Relaxed structures from a DFT study of CH3CH adsorbed on Ni(111)

They can include metastable forms and reference structures, such as a clean host or a free molecule. Learned potentials proposed many of the starting structures, and made any amorphous part.

A slab (C2H4Ni64, net moment 38.4 μB), relaxed in rev-vdW-DF2 with the first 32 atoms held:
70
Lattice="9.8909 0 0 -4.9455 8.5658 0 0 0 22.5" pbc="T T F"
Ni 0 0 6
Ni 2.473 0 6
Ni 4.946 0 6
Ni 7.418 0 6
Ni -1.236 2.141 6
Ni 1.236 2.141 6
Ni 3.709 2.141 6
Ni 6.182 2.141 6
Ni -2.473 4.283 6
Ni 0 4.283 6
Ni 2.473 4.283 6
Ni 4.946 4.283 6
Ni -3.709 6.424 6
Ni -1.236 6.424 6
Ni 1.236 6.424 6
Ni 3.709 6.424 6
Ni 0 1.428 8.019
Ni 2.473 1.428 8.019
Ni 4.946 1.428 8.019
Ni 7.418 1.428 8.019
Ni -1.236 3.569 8.019
Ni 1.236 3.569 8.019
Ni 3.709 3.569 8.019
Ni 6.182 3.569 8.019
Ni -2.473 5.71 8.019
Ni 0 5.71 8.019
Ni 2.473 5.71 8.019
Ni 4.946 5.71 8.019
Ni -3.709 7.852 8.019
Ni -1.236 7.852 8.019
Ni 1.236 7.852 8.019
Ni 3.709 7.852 8.019
Ni 1.24 0.709 10.028
Ni 3.709 0.714 10.031
Ni 6.182 0.711 10.029
Ni 8.656 0.709 10.03
Ni 0.002 2.854 10.031
Ni 2.478 2.854 10.028
Ni 4.948 2.861 10.036
Ni 7.417 2.852 10.026
Ni -1.234 4.999 10.026
Ni 1.241 4.998 10.03
Ni 3.715 4.994 10.037
Ni 6.182 4.997 10.035
Ni -2.477 7.133 10.037
Ni 0.002 7.139 10.029
Ni 4.951 7.134 10.037
Ni 2.489 7.128 10.056
Ni 0.003 0.038 12.021
Ni 4.938 0.004 12.03
Ni 7.403 0.017 12.026
Ni -1.238 2.144 12.029
Ni 1.238 2.14 12.027
Ni 3.712 2.146 12.027
Ni 6.178 2.147 12.024
Ni -2.444 4.266 12.013
Ni -0.003 4.283 12.029
Ni 2.441 4.261 12.021
Ni -1.243 6.425 12.024
Ni 1.214 6.428 12.027
Ni -2.476 8.561 12.027
Ni 4.943 4.286 12.108
Ni 3.684 6.439 12.096
Ni 6.178 6.424 12.109
C 4.983 5.688 13.408
H 3.983 6.27 13.708
H 6.485 4.808 14.719
C 5.539 5.361 14.78
H 4.815 4.753 15.349
H 5.714 6.29 15.351

A slab (C2H4Ni64, net moment 38.6 μB), relaxed in rev-vdW-DF2 with the first 32 atoms held:
70
Lattice="9.8909 0 0 -4.9455 8.5658 0 0 0 22.5" pbc="T T F"
Ni 0 0 6
Ni 2.473 0 6
Ni 4.946 0 6
Ni 7.418 0 6
Ni -1.236 2.141 6
Ni 1.236 2.141 6
Ni 3.709 2.141 6
Ni 6.182 2.141 6
Ni -2.473 4.283 6
Ni 0 4.283 6
Ni 2.473 4.283 6
Ni 4.946 4.283 6
Ni -3.709 6.424 6
Ni -1.236 6.424 6
Ni 1.236 6.424 6
Ni 3.709 6.424 6
Ni 0 1.428 8.019
Ni 2.473 1.428 8.019
Ni 4.946 1.428 8.019
Ni 7.418 1.428 8.019
Ni -1.236 3.569 8.019
Ni 1.236 3.569 8.019
Ni 3.709 3.569 8.019
Ni 6.182 3.569 8.019
Ni -2.473 5.71 8.019
Ni 0 5.71 8.019
Ni 2.473 5.71 8.019
Ni 4.946 5.71 8.019
Ni -3.709 7.852 8.019
Ni -1.236 7.852 8.019
Ni 1.236 7.852 8.019
Ni 3.709 7.852 8.019
Ni 1.24 0.717 10.038
Ni 3.711 0.711 10.03
Ni 6.186 0.71 10.031
Ni 8.658 0.722 10.047
Ni 2.469 2.847 10.036
Ni 7.429 2.848 10.046
Ni 0.008 2.855 10.021
Ni 4.948 2.852 10.03
Ni -1.228 4.99 10.038
Ni 1.233 4.988 10.035
Ni 3.712 4.993 10.022
Ni 6.188 4.992 10.025
Ni -2.468 7.135 10.033
Ni 0.003 7.132 10.03
Ni 2.476 7.134 10.03
Ni 4.949 7.139 10.027
Ni 3.713 2.133 12.027
Ni 6.169 2.134 12.025
Ni 2.502 4.292 12.007
Ni 4.947 4.279 12.027
Ni 7.394 4.305 12.019
Ni -3.705 6.42 12.027
Ni -1.229 6.418 12.032
Ni 1.238 6.42 12.027
Ni 3.712 6.419 12.027
Ni 2.466 8.549 12.025
Ni 4.96 8.526 12.02
Ni -2.466 8.565 12.032
Ni 0 8.558 12.031
Ni 1.243 2.138 12.114
Ni 8.648 2.13 12.089
Ni 0.009 4.28 12.112
C 0.033 2.872 13.411
H -0.976 2.302 13.709
H 1.539 3.74 14.724
C 0.588 3.194 14.784
H 0.753 2.265 15.356
H -0.132 3.809 15.351

A slab (C2H4Ni64, net moment 38.4 μB), relaxed in rev-vdW-DF2 with the first 32 atoms held:
70
Lattice="9.8909 0 0 -4.9455 8.5658 0 0 0 22.5" pbc="T T F"
Ni 0 0 6
Ni 2.473 0 6
Ni 4.946 0 6
Ni 7.418 0 6
Ni -1.236 2.141 6
Ni 1.236 2.141 6
Ni 3.709 2.141 6
Ni 6.182 2.141 6
Ni -2.473 4.283 6
Ni 0 4.283 6
Ni 2.473 4.283 6
Ni 4.946 4.283 6
Ni -3.709 6.424 6
Ni -1.236 6.424 6
Ni 1.236 6.424 6
Ni 3.709 6.424 6
Ni 0 1.428 8.019
Ni 2.473 1.428 8.019
Ni 4.946 1.428 8.019
Ni 7.418 1.428 8.019
Ni -1.236 3.569 8.019
Ni 1.236 3.569 8.019
Ni 3.709 3.569 8.019
Ni 6.182 3.569 8.019
Ni -2.473 5.71 8.019
Ni 0 5.71 8.019
Ni 2.473 5.71 8.019
Ni 4.946 5.71 8.019
Ni -3.709 7.852 8.019
Ni -1.236 7.852 8.019
Ni 1.236 7.852 8.019
Ni 3.709 7.852 8.019
Ni 1.237 0.714 10.031
Ni 3.709 0.711 10.029
Ni 6.183 0.709 10.03
Ni 8.658 0.709 10.028
Ni 0.006 2.854 10.028
Ni 2.475 2.861 10.036
Ni 4.945 2.852 10.026
Ni 7.42 2.854 10.031
Ni -1.232 4.998 10.03
Ni 1.243 4.995 10.037
Ni 3.709 4.997 10.035
Ni 6.184 4.999 10.026
Ni -2.47 7.139 10.029
Ni 2.478 7.134 10.037
Ni 4.941 7.133 10.036
Ni 0.017 7.128 10.057
Ni 2.465 0.004 12.03
Ni 4.931 0.017 12.026
Ni 7.421 0.038 12.02
Ni -1.235 2.14 12.027
Ni 1.239 2.146 12.027
Ni 3.705 2.147 12.024
Ni 6.18 2.144 12.029
Ni -0.032 4.261 12.021
Ni 4.974 4.266 12.012
Ni 7.415 4.283 12.029
Ni -1.258 6.428 12.027
Ni 6.175 6.425 12.024
Ni 4.942 8.561 12.027
Ni 2.469 4.286 12.108
Ni 1.212 6.438 12.096
Ni 3.705 6.424 12.109
C 2.511 5.688 13.407
H 1.516 6.278 13.709
H 3.997 4.779 14.717
C 3.065 5.355 14.779
H 3.265 6.282 15.344
H 2.329 4.767 15.355

A slab (C2H4Ni64, net moment 38.6 μB), relaxed in rev-vdW-DF2 with the first 32 atoms held:
70
Lattice="9.8909 0 0 -4.9455 8.5658 0 0 0 22.5" pbc="T T F"
Ni 0 0 6
Ni 2.473 0 6
Ni 4.946 0 6
Ni 7.418 0 6
Ni -1.236 2.141 6
Ni 1.236 2.141 6
Ni 3.709 2.141 6
Ni 6.182 2.141 6
Ni -2.473 4.283 6
Ni 0 4.283 6
Ni 2.473 4.283 6
Ni 4.946 4.283 6
Ni -3.709 6.424 6
Ni -1.236 6.424 6
Ni 1.236 6.424 6
Ni 3.709 6.424 6
Ni 0 1.428 8.019
Ni 2.473 1.428 8.019
Ni 4.946 1.428 8.019
Ni 7.418 1.428 8.019
Ni -1.236 3.569 8.019
Ni 1.236 3.569 8.019
Ni 3.709 3.569 8.019
Ni 6.182 3.569 8.019
Ni -2.473 5.71 8.019
Ni 0 5.71 8.019
Ni 2.473 5.71 8.019
Ni 4.946 5.71 8.019
Ni -3.709 7.852 8.019
Ni -1.236 7.852 8.019
Ni 1.236 7.852 8.019
Ni 3.709 7.852 8.019
Ni 1.241 0.71 10.036
Ni 6.188 0.715 10.028
Ni 8.668 0.709 10.038
Ni 2.481 2.85 10.03
Ni 0.005 2.851 10.027
Ni 4.954 2.853 10.029
Ni 7.426 2.854 10.03
Ni -1.231 4.995 10.027
Ni 1.245 4.995 10.031
Ni 3.72 4.994 10.027
Ni 6.19 5.003 10.037
Ni -2.468 7.135 10.037
Ni 0.006 7.139 10.03
Ni 2.48 7.141 10.027
Ni 4.956 7.139 10.035
Ni 3.702 0.703 10.056
Ni 4.98 0.001 12.027
Ni 7.437 0.002 12.024
Ni -1.224 2.138 12.027
Ni 6.199 2.144 12.03
Ni 1.244 2.179 12.02
Ni 3.734 2.158 12.027
Ni -2.463 4.288 12.027
Ni 0.012 4.282 12.027
Ni 2.488 4.284 12.03
Ni 4.963 4.288 12.024
Ni -1.191 6.4 12.02
Ni 1.253 6.424 12.03
Ni 3.693 6.409 12.011
Ni 0.02 0 12.105
Ni 2.51 0.015 12.095
Ni -3.696 6.428 12.111
C -3.724 7.832 13.408
H -2.706 8.383 13.709
H 4.637 6.998 14.716
C -4.295 7.528 14.779
H -4.451 8.465 15.342
H -3.59 6.906 15.358
